Relaxed structures: P2/c GdTaO4(010) on P-3m1 BaMg2P2(0001)

3 cells of GdTaO4(010) on 5 of BaMg2P2(0001), with [10-1] along [1-100]; the film is strained by +4.6% and −4.0% in the plane and −0.1% along its normal. The learned potential PET-MAD placed the film on the substrate, for up to three pairs of terminations. DFT then relaxed up to 6 Å on each side of the interface, with the rest of the substrate held and the rest of the film rigid, and the same atoms of each slab alone.

The interface (15 Ba, 24 Gd, 30 Mg, 96 O, 30 P and 24 Ta atoms), relaxed in r2SCAN+rVV10:
219
Lattice="0 7.5345 0 -10.8751 -3.7672 0 0 0 57.6" pbc="T T F"
Mg -8.706 -2.51 7.064
Mg -6.531 1.257 7.064
Mg -2.181 1.257 7.064
Mg -4.356 5.025 7.064
Mg -0.006 5.025 7.064
P -6.529 -1.256 7.616
P -8.704 2.511 7.616
P -4.354 2.511 7.616
P -0.004 2.511 7.616
P -2.179 6.279 7.616
Ba -10.874 -3.764 9.797
Ba -8.699 0.003 9.797
Ba -4.349 0.003 9.797
Ba -6.524 3.77 9.797
Ba -2.174 3.77 9.797
P -8.7 -2.511 11.882
P -6.525 1.256 11.882
P -2.175 1.256 11.882
P -4.35 5.023 11.882
P 0 5.023 11.882
Mg -6.525 -1.256 12.641
Mg -8.7 2.511 12.641
Mg -4.35 2.511 12.641
Mg 0 2.511 12.641
Mg -2.175 6.279 12.641
Mg -8.7 -2.511 14.498
Mg -6.525 1.256 14.498
Mg -2.175 1.256 14.498
Mg -4.35 5.023 14.498
Mg 0 5.023 14.498
P -6.525 -1.256 15.257
P -8.7 2.511 15.257
P -4.35 2.511 15.257
P 0 2.511 15.257
P -2.175 6.279 15.257
Ba -8.7 0 17.359
Ba -4.35 0 17.359
Ba 0 0 17.359
Ba -6.525 3.767 17.359
Ba -2.175 3.767 17.359
P -8.7 -2.511 19.46
P -6.525 1.256 19.46
P -2.175 1.256 19.46
P -4.35 5.023 19.46
P 0 5.023 19.46
Mg -6.525 -1.256 20.219
Mg -8.7 2.511 20.219
Mg -4.35 2.511 20.219
Mg 0 2.511 20.219
Mg -2.175 6.279 20.219
Mg -8.7 -2.511 22.076
Mg -6.525 1.256 22.076
Mg -2.175 1.256 22.076
Mg -4.35 5.023 22.076
Mg 0 5.023 22.076
P -6.525 -1.256 22.835
P -8.7 2.511 22.835
P -4.35 2.511 22.835
P 0 2.511 22.835
P -2.175 6.279 22.835
Ba -4.372 0.009 24.839
Ba -2.151 3.784 24.849
Ba -10.821 3.727 24.962
Ba -6.574 3.733 24.962
Ba -8.69 0.065 25.102
P -2.09 1.157 26.758
P -4.435 4.92 26.789
P -6.302 1.319 27.26
P -8.693 -2.328 27.373
P -0.223 5.096 27.356
Mg -3.943 2.541 27.592
Mg -2.595 6.329 27.608
Mg -6.359 -1.223 27.742
Mg -0.167 2.526 27.735
Mg -8.697 2.667 28.047
O -6.411 -1.35 29.746
O -0.121 2.356 29.727
O -3.104 2.474 29.658
O -7.393 2.689 29.748
O -3.395 6.292 29.662
O -9.973 2.839 29.785
Gd -8.711 -1.528 30.272
Gd -5.276 2.349 30.435
Gd -1.204 6.125 30.409
Ta -4.87 -1.4 30.807
Ta -1.637 2.385 30.817
Ta -8.681 2.434 31.045
O -4.901 4.306 31.449
O -8.692 0.504 31.453
O -1.521 0.538 31.517
O -1.527 4.216 31.523
O -5.053 0.439 31.562
O -8.697 4.291 31.783
O -10.744 -1.276 32.349
O -10.443 2.229 32.321
O -6.954 2.516 32.345
O -6.638 -1.557 32.385
O -3.136 2.255 32.36
O -3.404 6.265 32.371
Ta -10.529 0.439 33.108
Ta -3.259 0.491 33.109
Ta -6.919 4.303 33.184
Gd -10.529 -3.252 33.42
Gd -6.839 0.46 33.388
Gd -3.266 4.26 33.388
O -9.04 0.146 34.191
O -1.804 0.164 34.238
O -4.711 0.82 34.246
O -5.416 3.926 34.235
O -1.084 4.57 34.242
O -8.343 4.581 34.343
O -10.868 -1.724 35.175
O -6.529 -1.044 35.181
O -7.243 2.043 35.175
O -10.154 2.723 35.181
O -2.904 2.724 35.181
O -3.618 5.811 35.175
Gd -8.698 -1.388 36.018
Gd -5.072 2.38 36.018
Gd -1.448 6.147 36.018
Ta -5.072 -1.387 36.322
Ta -8.697 2.381 36.322
Ta -1.447 2.381 36.322
O -5.05 0.383 37.133
O -8.723 0.61 37.13
O -1.473 0.61 37.13
O -8.675 4.151 37.133
O -1.425 4.151 37.133
O -5.098 4.377 37.13
O -6.859 -1.501 37.769
O -10.537 -1.273 37.767
O -10.484 2.266 37.769
O -3.234 2.266 37.769
O -6.912 2.494 37.767
O -3.287 6.262 37.767
Ta -10.512 0.497 38.578
Ta -3.262 0.497 38.578
Ta -6.887 4.264 38.578
Gd -10.513 -3.271 38.881
Gd -6.888 0.496 38.881
Gd -3.263 4.263 38.881
O -9.055 0.156 39.721
O -1.805 0.156 39.721
O -4.718 0.84 39.721
O -5.43 3.923 39.721
O -8.343 4.607 39.721
O -1.093 4.607 39.721
O -10.868 -1.724 40.632
O -6.529 -1.044 40.638
O -7.243 2.043 40.632
O -10.154 2.723 40.638
O -2.904 2.724 40.638
O -3.618 5.811 40.632
Gd -8.698 -1.388 41.475
Gd -5.072 2.38 41.475
Gd -1.448 6.147 41.475
Ta -5.072 -1.387 41.779
Ta -8.697 2.381 41.779
Ta -1.447 2.381 41.779
O -5.05 0.383 42.59
O -8.723 0.61 42.587
O -1.473 0.61 42.587
O -8.675 4.151 42.59
O -1.425 4.151 42.59
O -5.098 4.377 42.587
O -6.859 -1.501 43.226
O -10.537 -1.273 43.224
O -10.484 2.266 43.226
O -3.234 2.266 43.226
O -6.912 2.494 43.224
O -3.287 6.262 43.224
Ta -10.512 0.497 44.035
Ta -3.262 0.497 44.035
Ta -6.887 4.264 44.035
Gd -10.513 -3.271 44.338
Gd -6.888 0.496 44.338
Gd -3.263 4.263 44.338
O -9.055 0.156 45.178
O -1.805 0.156 45.178
O -4.718 0.84 45.179
O -5.43 3.923 45.178
O -8.343 4.607 45.179
O -1.093 4.607 45.179
O -10.848 -1.698 46.055
O -6.551 -1.074 46.054
O -7.223 2.07 46.055
O -10.176 2.694 46.054
O -2.926 2.694 46.054
O -3.598 5.837 46.055
Gd -8.697 -1.386 46.915
Gd -5.072 2.381 46.915
Gd -1.447 6.148 46.915
Ta -5.075 -1.386 47.156
Ta -8.7 2.381 47.156
Ta -1.45 2.381 47.156
O -5.043 0.358 47.955
O -8.74 0.637 47.952
O -1.49 0.637 47.952
O -8.668 4.126 47.955
O -1.418 4.126 47.955
O -5.115 4.404 47.952
O -6.941 -1.471 48.724
O -10.472 -1.299 48.729
O -10.566 2.296 48.724
O -3.316 2.296 48.724
O -6.847 2.468 48.729
O -3.222 6.236 48.729
Ta -10.52 0.499 49.519
Ta -3.27 0.499 49.519
Ta -6.895 4.267 49.519
Gd -10.519 -3.27 49.679
Gd -6.894 0.498 49.679
Gd -3.269 4.265 49.679
O -9.007 0.506 50.576
O -4.783 0.496 50.577
O -1.757 0.506 50.576
O -8.408 4.263 50.577
O -5.382 4.274 50.576
O -1.158 4.264 50.577

The strained slab of P2/c GdTaO4(010) alone (24 Gd, 96 O and 24 Ta atoms), relaxed in r2SCAN+rVV10:
144
Lattice="0 7.5345 0 -10.8751 -3.7672 0 0 0 34.56" pbc="T T F"
O -10.807 -1.387 6.821
O -6.535 -1.397 6.822
O -10.159 2.371 6.822
O -7.182 2.38 6.821
O -2.909 2.37 6.822
O -3.557 6.148 6.821
Gd -8.672 -1.392 7.687
Gd -5.046 2.376 7.687
Gd -1.421 6.143 7.687
Ta -5.046 -1.392 7.905
Ta -8.671 2.375 7.905
Ta -1.421 2.376 7.905
O -5.097 0.407 8.695
O -8.617 0.577 8.695
O -1.367 0.577 8.695
O -8.722 4.174 8.695
O -1.472 4.174 8.695
O -4.992 4.344 8.695
O -6.815 -1.54 9.453
O -10.523 -1.244 9.451
O -10.44 2.227 9.453
O -3.19 2.227 9.453
O -6.898 2.524 9.451
O -3.272 6.291 9.451
Ta -10.482 0.492 10.262
Ta -3.231 0.492 10.262
Ta -6.856 4.259 10.262
Gd -10.482 -3.275 10.508
Gd -6.857 0.492 10.508
Gd -3.232 4.26 10.508
O -9.016 0.193 11.376
O -1.766 0.193 11.376
O -4.697 0.794 11.375
O -5.391 3.96 11.376
O -8.322 4.561 11.375
O -1.072 4.561 11.375
O -10.839 -1.728 12.277
O -6.5 -1.048 12.283
O -7.214 2.039 12.277
O -10.125 2.719 12.283
O -2.875 2.719 12.283
O -3.589 5.806 12.277
Gd -8.668 -1.392 13.12
Gd -5.043 2.375 13.12
Gd -1.418 6.142 13.12
Ta -5.043 -1.391 13.424
Ta -8.668 2.376 13.424
Ta -1.418 2.376 13.424
O -5.021 0.379 14.235
O -8.694 0.605 14.232
O -1.444 0.606 14.232
O -8.646 4.146 14.235
O -1.395 4.146 14.235
O -5.069 4.373 14.232
O -6.83 -1.506 14.871
O -10.508 -1.277 14.869
O -10.455 2.261 14.871
O -3.205 2.261 14.871
O -6.882 2.49 14.869
O -3.257 6.257 14.869
Ta -10.483 0.492 15.681
Ta -3.233 0.492 15.681
Ta -6.858 4.259 15.681
Gd -10.483 -3.276 15.983
Gd -6.859 0.492 15.983
Gd -3.233 4.259 15.983
O -9.026 0.152 16.823
O -1.776 0.152 16.823
O -4.689 0.835 16.824
O -5.401 3.919 16.823
O -8.314 4.602 16.824
O -1.064 4.602 16.824
O -10.839 -1.728 17.734
O -6.5 -1.048 17.74
O -7.214 2.039 17.734
O -10.125 2.719 17.74
O -2.875 2.719 17.74
O -3.589 5.806 17.734
Gd -8.668 -1.392 18.577
Gd -5.043 2.375 18.577
Gd -1.418 6.142 18.577
Ta -5.043 -1.391 18.881
Ta -8.668 2.376 18.881
Ta -1.418 2.376 18.881
O -5.021 0.379 19.692
O -8.694 0.605 19.69
O -1.444 0.606 19.69
O -8.646 4.146 19.692
O -1.395 4.146 19.692
O -5.069 4.373 19.69
O -6.83 -1.506 20.328
O -10.508 -1.277 20.326
O -10.455 2.261 20.328
O -3.205 2.261 20.328
O -6.882 2.49 20.326
O -3.257 6.257 20.326
Ta -10.483 0.492 21.138
Ta -3.233 0.492 21.138
Ta -6.858 4.259 21.138
Gd -10.483 -3.276 21.44
Gd -6.859 0.492 21.44
Gd -3.233 4.259 21.44
O -9.026 0.152 22.28
O -1.776 0.152 22.28
O -4.689 0.835 22.281
O -5.401 3.919 22.28
O -8.314 4.602 22.281
O -1.064 4.602 22.281
O -10.819 -1.702 23.157
O -6.522 -1.078 23.156
O -7.194 2.065 23.157
O -10.147 2.689 23.156
O -2.897 2.689 23.156
O -3.569 5.832 23.157
Gd -8.668 -1.391 24.017
Gd -5.043 2.377 24.017
Gd -1.418 6.144 24.017
Ta -5.046 -1.39 24.258
Ta -8.671 2.377 24.258
Ta -1.421 2.377 24.258
O -5.014 0.354 25.057
O -8.711 0.632 25.054
O -1.46 0.632 25.054
O -8.639 4.121 25.057
O -1.389 4.121 25.057
O -5.085 4.399 25.054
O -6.912 -1.475 25.826
O -10.443 -1.303 25.831
O -10.537 2.292 25.826
O -3.287 2.292 25.826
O -6.818 2.464 25.831
O -3.193 6.231 25.831
Ta -10.491 0.495 26.621
Ta -3.241 0.495 26.621
Ta -6.866 4.262 26.621
Gd -10.49 -3.274 26.781
Gd -6.865 0.493 26.781
Gd -3.24 4.261 26.781
O -8.978 0.502 27.678
O -4.754 0.492 27.679
O -1.728 0.502 27.678
O -8.379 4.259 27.679
O -5.353 4.269 27.678
O -1.129 4.259 27.679
